Relaxed point defects in NaLi3Mg2Ge2Se8 (P1)

Each is one defect in a periodic cell, named by the atoms that it adds and removes. Nearby atoms may have rearranged, and its site needn't be the most stable one. Unless it was free, the lattice is the bulk crystal's, which may come from another functional.

Se in place of one Na atom (Ge6Li9Mg6Na2Se25, charge +2, atomic moments summing to 0.6 μB), loosely relaxed in r2SCAN:
48
Lattice="-0.0198 7.4728 6.7323 -8.0862 0.0398 6.7334 8.1405 -7.398 6.7293" pbc="T T T"
Li 2.169 -1.282 3.245
Mg 0.004 2.854 3.369
Se 4.664 -4.668 5.723
Se -3.911 2.674 5.732
Se 1.979 -1.234 5.826
Se -0.375 2.9 5.905
Se -1.873 -1.128 5.965
Mg 4.16 -2.361 6.662
Ge 0.054 -2.288 6.724
Ge -0.033 5.086 6.753
Li 6.298 -6.183 6.871
Li -2.034 1.223 6.911
Na 1.762 1.341 6.921
Se 0.134 -2.146 9.093
Se 0.03 5.194 9.11
Se -3.882 -2.572 9.257
Se 4.207 -2.558 9.271
Se 2.25 -6.02 9.389
Se 6.083 -6.026 9.396
Se -2.037 1.45 9.41
Se -3.97 4.88 9.385
Se -5.903 1.473 9.452
Se 2.263 1.468 9.725
Mg 0.104 -4.594 9.792
Ge 4.153 -4.793 9.94
Li -1.951 -1.103 10.081
Li 2.225 -1.139 10.051
Li 6.147 -1.063 10.122
Ge 4.261 2.685 10.126
Li -1.979 6.304 10.15
Ge -3.905 2.668 10.17
Mg 0.071 2.865 10.182
Se -4.044 2.515 12.497
Se -0.003 -4.427 12.606
Se 2.067 -1.283 12.606
Se -1.77 -0.977 12.665
Se 6.262 -1.031 12.691
Se -6.158 6.116 12.655
Se -0.041 2.961 12.755
Na 2.283 1.465 13.184
Se 2.072 -5.458 13.317
Mg -3.973 4.907 13.406
Ge 0.089 -2.115 13.521
Li -1.961 1.489 13.465
Mg 4.215 -2.331 13.566
Se 0.124 -2.136 15.86
Se -2.02 1.448 16.014
Li 2.19 -1.079 16.865

Se in place of one Li atom (Ge6Li8Mg6Na3Se25, charge +1), loosely relaxed in r2SCAN:
48
Lattice="-0.0198 7.4728 6.7323 -8.0862 0.0398 6.7334 8.1405 -7.398 6.7293" pbc="T T T"
Li 2.233 -1.131 3.369
Mg -0.02 2.962 3.481
Se 4.132 -4.822 5.786
Se 2.069 -1.263 5.914
Se -1.888 -1.394 5.967
Se -0.437 3.154 6.039
Na 1.645 1.395 6.611
Ge 0.214 -2.405 6.739
Mg 4.31 -2.441 6.663
Ge 0.086 5.309 6.702
Na -6.225 1.242 6.843
Li 6.118 -5.881 6.877
Se -2.672 0.833 6.955
Se 0.2 -2.266 9.081
Se 0.128 5.403 9.085
Se 4.28 -2.543 9.265
Se -3.865 4.794 9.323
Se 2.261 -5.984 9.391
Se 6.118 -5.966 9.432
Se -3.893 -2.566 9.364
Se -2.076 1.361 9.41
Se 2.23 1.474 9.433
Se -6.015 1.486 9.612
Mg 0.163 2.983 9.879
Ge 4.182 -4.766 10.027
Li 2.269 -1.116 10.027
Mg 0.135 -4.63 10.115
Li -1.865 -1.243 10.141
Li 6.213 -1.033 10.126
Li -1.974 6.379 10.07
Ge -4.045 2.618 10.197
Ge 4.17 2.647 10.172
Se 4.009 -4.729 12.426
Se -3.952 2.412 12.532
Se -0.222 3.002 12.462
Se 2.184 -1.37 12.59
Se -5.95 6.161 12.592
Se -0.093 -4.464 12.676
Se -1.664 -0.989 12.685
Se 6.359 -0.79 12.712
Na 1.84 1.289 13.29
Mg 4.451 -2.401 13.454
Ge 0.189 -2.286 13.468
Mg -4.025 4.755 13.547
Li -1.905 1.42 13.57
Se 0.199 -2.086 15.833
Se -2.02 1.505 16.095
Li 2.313 -1.074 16.761

Se in place of one Li atom (Ge6Li8Mg6Na3Se25, charge +3), relaxed in r2SCAN:
48
Lattice="-0.0198 7.4728 6.7323 -8.0862 0.0398 6.7334 8.1405 -7.398 6.7293" pbc="T T T"
Li 2.312 -1.206 3.215
Li -1.853 -1.012 3.426
Mg -0.006 2.533 3.387
Se -4.08 2.574 5.71
Se 4.226 -4.749 5.775
Se 2.192 -1.209 5.783
Se -0.311 2.83 5.909
Se -1.662 -0.832 5.984
Na -6.214 1.067 6.517
Ge -0.167 5.018 6.595
Mg 4.278 -2.423 6.727
Ge 0.243 -2.065 6.724
Li 6.156 -5.902 6.761
Li -2.2 1.459 6.887
Na 1.706 1.25 7.008
Se 0.139 5.324 8.91
Se -3.808 -2.565 9.113
Se 0.285 -2.028 9.092
Se 5.988 -6.032 9.273
Se 2.163 -5.788 9.315
Se 4.352 -2.51 9.316
Se -5.924 1.368 9.352
Se -2.036 1.517 9.399
Se -3.882 4.693 9.382
Se 2.155 1.536 9.737
Mg 0.034 -4.416 10.027
Ge 4.182 -4.741 10.102
Li -1.883 -1.093 10.061
Mg 0.039 3.008 10.087
Li 2.36 -1.036 10.224
Li 6.1 -0.863 10.194
Ge 4.164 2.746 10.163
Ge -4.03 2.388 10.27
Se -6.045 5.799 12.35
Se -0.012 -4.435 12.631
Se -4.13 2.419 12.582
Se -1.706 -0.997 12.703
Se 6.228 -0.955 12.701
Se -0.474 3.286 12.652
Se 2.112 -1.134 12.89
Na 1.752 1.621 13.126
Mg 4.219 -2.495 13.356
Ge 0.142 -2.262 13.371
Mg -2.884 4.474 13.449
Li -2.034 1.339 13.573
Se 0.009 -2.295 15.921
Se -2.037 1.572 16.086
Se 2.182 -1.315 16.696

Se in place of one Li atom (Ge6Li8Mg6Na3Se25, charge -1), loosely relaxed in r2SCAN:
48
Lattice="-0.0198 7.4728 6.7323 -8.0862 0.0398 6.7334 8.1405 -7.398 6.7293" pbc="T T T"
Li 2.223 -1.125 3.347
Mg -0.233 2.774 3.293
Se -3.516 2.496 5.535
Se 4.342 -4.795 5.719
Se 0.165 3.257 5.819
Se 2.006 -1.333 5.86
Se -1.828 -1.082 5.98
Li 6.266 -6.02 6.646
Mg 4.22 -2.44 6.628
Ge 0.012 -2.369 6.654
Ge 0.127 5.42 6.7
Na -5.734 1.583 6.884
Na 1.572 1.161 6.966
Se -1.233 2.157 7.783
Se 0.108 -2.304 9.044
Se 5.952 -6.054 9.136
Se 0.094 5.5 9.067
Se 4.149 -2.566 9.195
Se 2.158 -6.022 9.291
Se -3.99 -2.622 9.263
Se -3.967 4.721 9.381
Se -6.13 1.438 9.636
Se 2.178 1.405 9.683
Mg 0.015 3.001 9.847
Se -2.335 1.191 9.875
Ge 4.093 -4.811 9.995
Mg 0.078 -4.672 10.018
Li 6.108 -1.119 10.045
Li -1.98 -1.365 10.054
Li 2.173 -1.223 10.095
Ge 4.16 2.611 10.114
Li -2.052 6.358 10.151
Ge -4.195 2.575 10.378
Se -0.17 2.965 12.473
Se 0.113 -4.56 12.618
Se -1.689 -1.078 12.617
Se 6.26 -0.985 12.641
Se -5.996 6.477 12.61
Se 2.192 -1.437 12.673
Se -4.172 2.59 12.724
Na 1.998 1.329 13.125
Ge 0.152 -2.357 13.438
Li -2.009 1.468 13.368
Mg -3.938 5.027 13.391
Mg 4.408 -2.678 13.488
Se 0.093 -2.222 15.807
Se -2.061 1.446 15.984
Li 2.198 -1.11 16.755

Se in place of one Li atom (Ge6Li8Mg6Na3Se25, charge -3), loosely relaxed in r2SCAN:
48
Lattice="-0.0198 7.4728 6.7323 -8.0862 0.0398 6.7334 8.1405 -7.398 6.7293" pbc="T T T"
Li 2.161 -1.162 3.382
Mg -0.186 2.745 3.528
Se 2.062 -1.312 5.916
Se 4.184 -4.728 5.965
Se -1.643 -1.203 6.037
Se -3.365 1.224 6.027
Se -0.757 2.99 6.119
Mg -3.123 4.418 6.612
Na 1.582 1.373 6.666
Ge 0.179 5.176 6.672
Ge 0.179 -2.447 6.803
Mg 4.31 -2.279 6.791
Li 6.198 -6.005 6.871
Na -6.004 1.528 6.986
Ge 4.084 -4.771 9.136
Se 0.135 5.231 9.101
Se 0.242 -2.287 9.177
Se -3.849 4.684 9.207
Se 6.24 -6.214 9.328
Se 4.299 -2.062 9.256
Se -3.892 -2.466 9.408
Se 2.146 1.519 9.538
Se -2.056 1.351 9.574
Se -5.982 1.478 9.81
Li 2.251 -1.044 10.149
Li 6.315 -0.918 10.101
Mg 0.002 2.875 10.091
Mg 0.171 -4.674 10.153
Li -1.829 -1.159 10.152
Li -1.94 6.274 10.162
Ge -3.918 2.581 10.315
Ge 4.131 2.717 10.274
Se 3.723 -4.401 11.654
Se -0.073 -4.494 12.722
Se 2.234 -1.482 12.716
Se -1.612 -0.981 12.712
Se 6.431 -0.891 12.698
Se -4.027 2.664 12.694
Se -0.08 2.866 12.67
Se -5.876 6.341 12.709
Na 1.956 1.166 13.294
Ge 0.214 -2.307 13.534
Li -1.972 1.474 13.614
Mg -3.797 5.067 13.555
Se 0.177 -2.294 15.923
Se 1.843 1.186 16.05
Se -2.039 1.621 16.149
Li 2.305 -1.145 16.793

Se in place of one Li atom (Ge6Li8Mg6Na3Se25, charge +2, atomic moments summing to 0.6 μB), relaxed in r2SCAN:
48
Lattice="-0.0198 7.4728 6.7323 -8.0862 0.0398 6.7334 8.1405 -7.398 6.7293" pbc="T T T"
Li 2.234 -1.17 3.159
Mg 0.025 2.614 3.313
Li -1.88 -0.93 3.414
Se 2.136 -1.216 5.74
Se -3.978 2.68 5.715
Se 4.2 -4.737 5.8
Se -0.195 2.833 5.871
Se -1.733 -0.86 5.962
Na -6.186 1.193 6.293
Li 6.151 -5.935 6.747
Mg 4.245 -2.39 6.723
Ge 0.188 -2.064 6.697
Ge -0.064 4.99 6.684
Li -2.107 1.503 6.822
Na 1.764 1.238 7.012
Se 0.047 5.23 9.028
Se -3.851 -2.58 9.128
Se 0.229 -1.975 9.059
Se -5.902 1.407 9.235
Se 5.999 -5.956 9.267
Se 4.295 -2.418 9.307
Se 2.214 -5.779 9.409
Se -1.997 1.418 9.354
Se -3.806 4.696 9.431
Se 2.179 1.508 9.735
Mg 0.114 -4.387 9.963
Ge 4.171 -4.659 10.087
Li -1.937 -1.117 10.057
Mg 0.03 2.91 10.15
Li 2.303 -1.057 10.212
Li 6.122 -0.878 10.194
Ge -3.976 2.355 10.185
Ge 4.166 2.74 10.189
Se -5.916 5.7 10.212
Se -0.091 -4.407 12.549
Se -4.101 2.358 12.507
Se -1.755 -0.973 12.657
Se 6.319 -0.99 12.723
Se -0.477 3.247 12.701
Se -5.955 5.845 12.687
Se 2.06 -1.139 12.796
Na 1.78 1.598 13.295
Mg 4.207 -2.396 13.383
Ge 0.09 -2.257 13.357
Mg -2.994 4.468 13.433
Li -2.056 1.323 13.609
Se -0.084 -2.309 15.812
Se -2.023 1.589 16.115

Se in place of one Mg atom (Ge6Li9Mg5Na3Se25, charge +2), relaxed in r2SCAN:
48
Lattice="-0.0198 7.4728 6.7323 -8.0862 0.0398 6.7334 8.1405 -7.398 6.7293" pbc="T T T"
Li 2.174 -1.122 3.27
Mg -0.033 2.891 3.323
Se 4.215 -4.874 5.738
Se 2.064 -1.389 5.798
Se -3.879 2.604 5.784
Se -1.681 -1.022 5.9
Se -0.062 2.909 5.922
Na 2.026 1.255 6.641
Mg 4.237 -2.522 6.725
Ge 0.14 -2.389 6.719
Ge -0.059 5.072 6.746
Li 6.189 -6.005 6.799
Na -6.123 1.388 6.803
Li -1.949 1.473 6.83
Se 0.094 -2.214 9.062
Se 0.108 5.24 9.086
Se -3.918 4.985 9.201
Se -3.929 -2.661 9.317
Se 4.177 -2.613 9.309
Se 6.077 -6.001 9.355
Se 2.205 1.377 9.438
Se -2.062 1.513 9.424
Se 2.22 -6.013 9.589
Se -5.874 1.532 9.659
Li 2.191 -1.191 10.029
Ge -3.937 2.809 9.989
Li -1.948 6.382 10.027
Mg 0.105 -4.574 10.113
Li -1.91 -1.05 10.089
Li 6.127 -1.127 10.081
Ge 4.16 2.46 10.148
Mg 0.139 2.864 10.064
Ge 4.183 -4.815 10.164
Se -3.861 2.872 12.511
Se 1.99 -1.221 12.559
Se -0.122 2.928 12.624
Se -6.175 6.187 12.555
Se -0.084 -4.438 12.673
Se -1.849 -1.01 12.661
Se 6.319 -0.993 12.662
Mg 4.168 -2.401 13.301
Ge 0.055 -2.239 13.436
Na 1.974 1.36 13.531
Se -3.949 5.072 13.461
Li -1.896 1.418 13.568
Se 0.106 -2.111 15.8
Se -2 1.435 16.082
Li 2.208 -1.082 16.663

Se in place of one Mg atom (Ge6Li9Mg5Na3Se25, charge -2), relaxed in r2SCAN:
48
Lattice="-0.0198 7.4728 6.7323 -8.0862 0.0398 6.7334 8.1405 -7.398 6.7293" pbc="T T T"
Se -0.711 1.362 2.661
Li 2.336 -1.24 3.313
Li -1.62 -1.062 3.364
Se -0.207 3.185 5.584
Se 4.286 -4.851 5.7
Se 2.11 -1.296 5.896
Se -1.739 -0.997 5.949
Se -4.045 2.604 5.885
Na 1.888 1.5 6.18
Mg 4.268 -2.5 6.708
Ge 0.121 -2.267 6.703
Li -1.83 1.606 6.677
Ge 0.076 5.118 6.76
Li 6.402 -5.887 6.941
Na -6.401 1.45 7.085
Se 5.112 -6.435 9.147
Se 0.159 -2.101 9.072
Se 0.265 5.094 9.146
Se -3.767 -2.592 9.265
Se 4.216 -2.624 9.333
Se 2.263 1.439 9.292
Se -1.892 1.45 9.288
Se -3.804 4.863 9.382
Se 1.851 -5.953 9.716
Se -5.655 1.324 9.752
Li 2.287 -1.079 10.036
Mg -0.155 -4.425 10.077
Li -1.906 -1 10.12
Ge 4.163 2.623 10.076
Mg 0.174 2.766 10.091
Ge -3.791 2.621 10.171
Ge 3.828 -4.772 10.282
Li 6.274 -1.213 10.265
Se -3.727 2.734 12.541
Se -0.065 -4.216 12.595
Se 2.115 -1.126 12.594
Se -1.83 -0.904 12.695
Se 0.041 2.975 12.691
Se -6.054 6.333 12.731
Se 6.323 -0.907 12.852
Mg -3.89 5.102 13.393
Mg 4.247 -2.376 13.509
Ge 0.114 -2.068 13.523
Li -1.858 1.506 13.562
Na 2.138 1.415 13.694
Se 0.185 -2.117 15.809
Se -2.046 1.409 16.097
Li 2.232 -1.156 16.881

Se in place of one Mg atom (Ge6Li9Mg5Na3Se25, charge +1, atomic moments summing to 0.7 μB), relaxed in r2SCAN:
48
Lattice="-0.0198 7.4728 6.7323 -8.0862 0.0398 6.7334 8.1405 -7.398 6.7293" pbc="T T T"
Li 2.276 -1.19 3.304
Mg 0.013 2.795 3.317
Se 2.194 -1.445 5.831
Se -3.864 2.599 5.786
Se 4.206 -4.989 5.854
Se -1.501 -0.84 5.904
Se -0.077 2.865 5.922
Na -6.142 1.336 6.626
Mg 4.31 -2.61 6.742
Ge 0.169 -2.264 6.728
Ge -0.091 5.031 6.734
Li 6.22 -6.035 6.813
Na 1.91 1.133 6.787
Li -1.942 1.464 6.901
Se 0.176 -2.159 9.091
Se 0.158 5.251 9.055
Se -3.832 4.931 9.194
Se 6.068 -6.024 9.346
Se 4.211 -2.601 9.335
Se -3.836 -2.635 9.458
Se 2.218 1.433 9.547
Se -5.879 1.459 9.474
Se -2.04 1.469 9.456
Se 2.212 -5.978 9.596
Ge -3.958 2.735 9.97
Mg 0.068 -4.529 10.069
Li -1.884 -1.112 10.147
Li 2.245 -1.128 10.091
Li 6.174 -1.105 10.07
Mg 0.125 2.887 10.105
Li -1.874 6.367 10.121
Ge 4.201 -4.805 10.165
Ge 4.178 2.583 10.239
Se -4.109 2.843 12.423
Se -6.289 6.126 12.352
Se -0.11 -4.412 12.638
Se 2.009 -1.191 12.642
Se -0.251 3.046 12.645
Se -1.831 -0.981 12.742
Se 6.302 -1.012 12.659
Se -4.192 5.111 13.056
Mg 4.173 -2.414 13.322
Ge 0.059 -2.236 13.457
Na 1.822 1.439 13.521
Li -2.031 1.543 13.605
Se 0.134 -2.185 15.821
Se -2.018 1.456 16.126
Li 2.27 -1.073 16.443

Se in place of one Mg atom (Ge6Li9Mg5Na3Se25, charge -1, atomic moments summing to 0.6 μB), loosely relaxed in r2SCAN:
48
Lattice="-0.0198 7.4728 6.7323 -8.0862 0.0398 6.7334 8.1405 -7.398 6.7293" pbc="T T T"
Se -0.476 1.798 2.611
Li 2.342 -1.247 3.356
Se 4.302 -4.82 5.701
Se -0.156 3.203 5.706
Se 2.103 -1.245 5.916
Se -3.987 2.571 5.858
Se -1.754 -0.934 5.966
Na 1.926 1.523 6.343
Li 6.373 -5.893 6.712
Mg 4.225 -2.488 6.736
Ge 0.112 -2.206 6.723
Li -1.805 1.62 6.749
Ge 0.073 5.182 6.816
Na -6.32 1.469 7.043
Se 5.389 -6.297 9.101
Se 0.139 -2.093 9.084
Se 0.157 5.306 9.209
Se -3.767 -2.579 9.288
Se -1.847 1.526 9.347
Se -3.941 4.855 9.349
Se 4.13 -2.633 9.362
Se 2.234 1.502 9.368
Se 1.97 -6.046 9.631
Se -5.592 1.303 9.712
Mg -0.071 -4.494 9.897
Li 2.224 -1.044 10.111
Ge 4.19 2.632 10.08
Mg 0.187 2.925 10.123
Li 6.259 -1.334 10.243
Li -1.898 -0.971 10.152
Ge -3.778 2.641 10.195
Li -1.965 6.25 10.161
Ge 3.888 -4.811 10.265
Se -0.004 -4.34 12.419
Se -3.73 2.77 12.55
Se 2.072 -1.177 12.686
Se 0.018 3.041 12.714
Se -6.063 6.348 12.744
Se -1.811 -0.961 12.752
Se 6.309 -0.918 12.824
Ge 0.083 -2.254 13.437
Mg -3.887 5.135 13.43
Mg 4.25 -2.411 13.478
Li -1.864 1.5 13.538
Na 2.123 1.434 13.583
Se 0.086 -2.58 15.757
Se -2.049 1.373 16.074
Li 2.066 -1.341 16.921

Na in place of one Se atom (Ge6Li9Mg6Na4Se23, charge +1), relaxed in r2SCAN:
48
Lattice="-0.0198 7.4728 6.7323 -8.0862 0.0398 6.7334 8.1405 -7.398 6.7293" pbc="T T T"
Li -1.948 -0.956 3.438
Mg 0.03 2.834 3.377
Li 2.212 -1.339 3.472
Se -3.888 2.734 5.825
Se 1.988 -1.592 5.946
Se -1.755 -1.169 6.02
Na 2.19 1.13 6.148
Se -0.057 2.929 6.064
Mg 4.14 -2.692 6.735
Li -2.049 1.288 6.703
Ge 0.005 5.225 6.739
Li 6.124 -5.937 6.833
Na -6.045 1.337 6.836
Ge 0.059 -2.717 6.976
Mg 0.295 2.617 8.667
Se 2.451 1.313 9.146
Se 0.107 5.156 9.123
Se -3.883 -2.584 9.346
Se 4.194 -2.514 9.345
Se 0.134 -2.019 9.296
Se -2.014 1.432 9.349
Se -3.911 4.903 9.334
Se 6.061 -5.917 9.407
Se 2.211 -5.856 9.543
Se -5.883 1.411 9.695
Ge 4.21 2.615 10.101
Ge -3.921 2.678 10.102
Ge 4.167 -4.693 10.205
Li -1.961 -1.096 10.213
Li 2.23 -1.085 10.212
Li 6.157 -1.021 10.15
Mg 0.162 -4.367 10.271
Na -1.28 3.789 11.304
Se 4.024 2.405 12.447
Se -3.632 2.726 12.464
Se -6.099 6.191 12.63
Se 6.275 -0.951 12.75
Se -0.026 -4.433 12.836
Se -1.9 -1.159 12.781
Se 1.939 -1.022 12.802
Mg 4.119 -2.297 13.46
Na 1.484 1.75 13.486
Mg -3.914 5.067 13.499
Ge 0.061 -2.23 13.597
Li -2.44 1.007 13.846
Se 0.137 -2.127 15.967
Se -1.857 1.575 16.181
Li 2.22 -0.971 16.778

Na in place of one Se atom (Ge6Li9Mg6Na4Se23, charge +3), loosely relaxed in r2SCAN:
48
Lattice="-0.0198 7.4728 6.7323 -8.0862 0.0398 6.7334 8.1405 -7.398 6.7293" pbc="T T T"
Li 2.266 -1.248 3.192
Mg 0.092 2.828 3.366
Se 1.828 -2.097 5.838
Na 2.304 1.02 5.923
Se -3.956 2.672 5.862
Se -1.845 -1.133 6.01
Se 0.009 2.858 6.047
Ge 0.015 5.162 6.717
Mg 4.329 -2.877 6.828
Na -6.202 1.355 6.788
Li -2.05 1.451 6.765
Li 6.052 -6.057 6.875
Ge 0.037 -1.721 7.183
Mg 0.436 2.56 8.632
Se 2.653 1.263 8.971
Se 0.185 5.082 9.099
Se 6.116 -5.927 9.44
Se -3.778 -2.595 9.417
Se 4.249 -2.55 9.37
Se 0.157 -1.89 9.438
Se -1.905 1.443 9.366
Se -3.872 4.909 9.361
Se 2.268 -5.88 9.564
Se -5.79 1.412 9.674
Li -1.877 6.467 9.917
Ge 4.325 2.574 10.102
Ge -3.82 2.688 10.104
Li 2.413 -1.005 10.214
Li 6.23 -1.037 10.173
Ge 4.22 -4.729 10.25
Mg 0.271 -4.435 10.311
Li -2.014 -0.958 10.35
Na -1.099 3.783 11.349
Se 3.959 2.316 12.415
Se -3.48 2.713 12.463
Se 1.922 -1.15 12.724
Se -6.094 6.174 12.656
Se -0.21 -4.416 12.812
Se 6.273 -1.026 12.762
Se -1.951 -1.114 12.867
Mg 4.122 -2.361 13.483
Ge 0.028 -2.243 13.622
Na 1.531 1.474 13.58
Mg -4.061 4.931 13.598
Li -2.763 0.901 14.074
Se 0.191 -2.133 15.972
Se -1.731 1.585 16.184
Li 2.267 -0.996 16.818

Na in place of one Se atom (Ge6Li9Mg6Na4Se23, charge -1), relaxed in r2SCAN:
48
Lattice="-0.0198 7.4728 6.7323 -8.0862 0.0398 6.7334 8.1405 -7.398 6.7293" pbc="T T T"
Na 1.563 0.554 3.851
Li 2.148 -2.586 4.171
Se 0.116 2.578 5.024
Se 4.326 -4.653 5.728
Se -3.868 2.549 5.758
Se -1.814 -1.096 6.133
Se 2.136 -1.055 6.251
Li -1.642 1.496 6.47
Li 6.157 -6.124 6.634
Mg 4.353 -2.341 6.766
Ge 0.089 4.778 6.847
Ge 0.116 -2.229 6.87
Na 1.961 1.787 6.889
Na -5.986 1.167 6.981
Se -1.803 1.592 9.094
Se 5.678 -6.153 9.172
Se 0.2 -2.235 9.238
Se -3.899 -2.489 9.264
Se -3.811 4.861 9.255
Se 4.37 -2.707 9.356
Se 0.287 5.738 9.472
Se 1.953 -6.098 9.591
Se 2.112 1.695 9.645
Ge -4.056 2.471 9.787
Mg 6.878 -3.972 9.919
Li -1.863 -0.891 9.908
Li 2.285 -0.982 9.964
Mg -0.199 3.305 10.015
Ge 4.175 2.762 10.1
Ge 3.912 -4.956 10.161
Mg -0.03 -4.587 10.243
Li 6.195 -0.826 10.183
Li -1.962 6.363 10.267
Se -3.776 2.492 12.28
Se 2.125 -1.267 12.533
Se 6.36 -1.092 12.632
Se -1.725 -0.937 12.571
Se 0.174 3.127 12.619
Se -6.018 6.078 12.677
Se 0.06 -4.47 12.83
Mg -3.914 4.825 13.324
Mg 4.315 -2.415 13.429
Ge 0.127 -2.177 13.403
Li -1.779 1.578 13.371
Na 2.171 1.355 13.491
Se 0.106 -1.91 15.741
Se -2.074 1.563 15.994
Li 2.308 -1.334 16.912

Na in place of one Se atom (Ge6Li9Mg6Na4Se23, charge -3), loosely relaxed in r2SCAN:
48
Lattice="-0.0198 7.4728 6.7323 -8.0862 0.0398 6.7334 8.1405 -7.398 6.7293" pbc="T T T"
Li 2.19 -1.154 3.294
Mg 0.155 1.714 3.774
Se -3.675 2.667 5.549
Se 4.283 -4.595 5.833
Se 2.134 -1.189 5.843
Se -1.73 -1.132 5.843
Se 0.225 2.512 6.065
Na -6.015 1.447 6.314
Ge 0.184 -2.299 6.626
Li -1.873 1.362 6.645
Ge 0.075 5.099 6.619
Li 6.356 -5.882 6.657
Mg 4.382 -2.189 6.712
Na 2.432 1.288 7.007
Se 0.12 -2.312 8.999
Se -4.024 4.809 9.144
Se 6.21 -6.032 9.186
Se 4.49 -2.199 9.244
Se -5.736 1.356 9.248
Se -1.96 1.481 9.228
Se 0.095 5.302 9.21
Se -3.901 -2.406 9.28
Se 2.181 1.504 9.736
Ge 4.128 -4.723 9.843
Li -2.032 6.339 9.918
Mg -0.031 -4.741 9.993
Li 2.181 -1.417 9.952
Ge -3.881 2.621 10.021
Li -1.843 -1.024 10.091
Mg 0.03 2.96 10.078
Ge 4.067 2.884 10.222
Li 4.405 -0.085 10.84
Se -3.682 2.637 12.367
Se 0.021 -4.319 12.469
Se 2.107 -1.229 12.454
Se -1.68 -0.855 12.588
Se 6.023 -0.754 12.606
Se 0.176 2.953 12.653
Se -5.744 6.229 12.738
Mg 4.221 -2.416 13.218
Li -1.725 1.489 13.446
Mg -3.754 4.961 13.41
Ge 0.171 -2.199 13.705
Na 2.257 1.272 13.706
Se -2.299 1.649 16
Se 1.128 0.641 16.114
Na -0.997 -1.13 16.623
Li 2.507 -1.067 17.065

Na in place of one Se atom (Ge6Li9Mg6Na4Se23, charge +2, atomic moments summing to 0.6 μB), loosely relaxed in r2SCAN:
48
Lattice="-0.0198 7.4728 6.7323 -8.0862 0.0398 6.7334 8.1405 -7.398 6.7293" pbc="T T T"
Li 2.237 -1.319 3.338
Mg 0.105 2.8 3.358
Se 1.789 -2.121 5.808
Se -3.922 2.735 5.838
Se -1.91 -1.099 5.95
Na 2.323 1.025 5.923
Se 0.005 2.853 6.028
Li -2.071 1.37 6.679
Ge 0.019 5.149 6.723
Li 6.114 -5.994 6.831
Mg 4.191 -2.81 6.78
Na -6.1 1.316 6.793
Ge 0.13 -1.158 7.216
Mg 0.393 2.487 8.61
Se 2.637 1.219 8.971
Se 0.172 5.029 9.099
Se -1.919 1.382 9.312
Se 6.109 -5.908 9.395
Se -3.815 -2.629 9.387
Se 4.174 -2.532 9.352
Se 0.09 -1.996 9.396
Se -3.859 4.888 9.363
Se 2.275 -5.914 9.578
Se -5.768 1.399 9.687
Li -1.882 6.481 10.013
Ge 4.308 2.554 10.087
Ge -3.771 2.663 10.108
Ge 4.215 -4.712 10.226
Li 6.183 -1.078 10.179
Mg 0.251 -4.447 10.251
Li 2.251 -1.059 10.264
Li -1.991 -1.024 10.334
Na -0.931 3.887 11.559
Se 3.993 2.325 12.414
Se -3.398 2.692 12.46
Se -6.083 6.138 12.648
Se -0.093 -4.43 12.794
Se 1.923 -1.082 12.805
Se 6.29 -1.007 12.766
Se -1.961 -1.151 12.861
Mg 4.127 -2.315 13.496
Ge 0.031 -2.25 13.62
Na 1.541 1.582 13.588
Mg -3.984 4.946 13.559
Li -2.832 0.825 14.106
Se 0.16 -2.158 15.98
Se -1.754 1.531 16.188
Li 2.258 -1.035 16.811

Na in place of one Se atom (Ge6Li9Mg6Na4Se23, charge -2, atomic moments summing to 0.6 μB), relaxed in r2SCAN:
48
Lattice="-0.0198 7.4728 6.7323 -8.0862 0.0398 6.7334 8.1405 -7.398 6.7293" pbc="T T T"
Li 2.185 -1.123 3.312
Mg 0.125 1.977 3.68
Se -3.687 2.586 5.516
Se 4.298 -4.644 5.83
Se 2.116 -1.209 5.861
Se -1.739 -1.08 5.86
Se 0.151 2.705 6.04
Na -6.025 1.434 6.349
Li 6.425 -5.908 6.611
Ge 0.156 -2.289 6.654
Mg 4.412 -2.217 6.715
Li -1.887 1.391 6.688
Ge 0.112 5.11 6.723
Na 2.321 1.308 6.969
Se 0.107 -2.287 9.017
Se 6.228 -6.009 9.134
Se -3.986 4.818 9.16
Se 0.086 5.271 9.201
Se -3.922 -2.417 9.286
Se 4.512 -2.219 9.258
Se -5.764 1.4 9.281
Se -1.983 1.46 9.259
Se 2.151 1.495 9.717
Ge 4.104 -4.74 9.8
Li 2.202 -1.415 9.944
Li -2.025 6.395 9.936
Mg -0.035 -4.724 9.975
Li -1.861 -1.045 10.127
Ge -3.882 2.634 10.05
Mg 0.01 2.912 10.102
Ge 4.042 2.858 10.218
Li 4.452 -0.144 10.889
Se -3.727 2.647 12.398
Se 0.064 -4.298 12.45
Se 2.247 -1.23 12.457
Se -1.629 -0.863 12.621
Se 6.271 -0.95 12.617
Se 0.104 2.974 12.663
Se -5.866 6.186 12.701
Mg 4.289 -2.52 13.245
Mg -3.782 4.982 13.418
Li -1.766 1.476 13.496
Ge 0.258 -2.197 13.689
Na 2.191 1.306 13.652
Se 1.137 0.67 16.091
Se -2.305 1.615 16.051
Na -0.965 -1.149 16.472
Li 2.434 -1.107 16.986
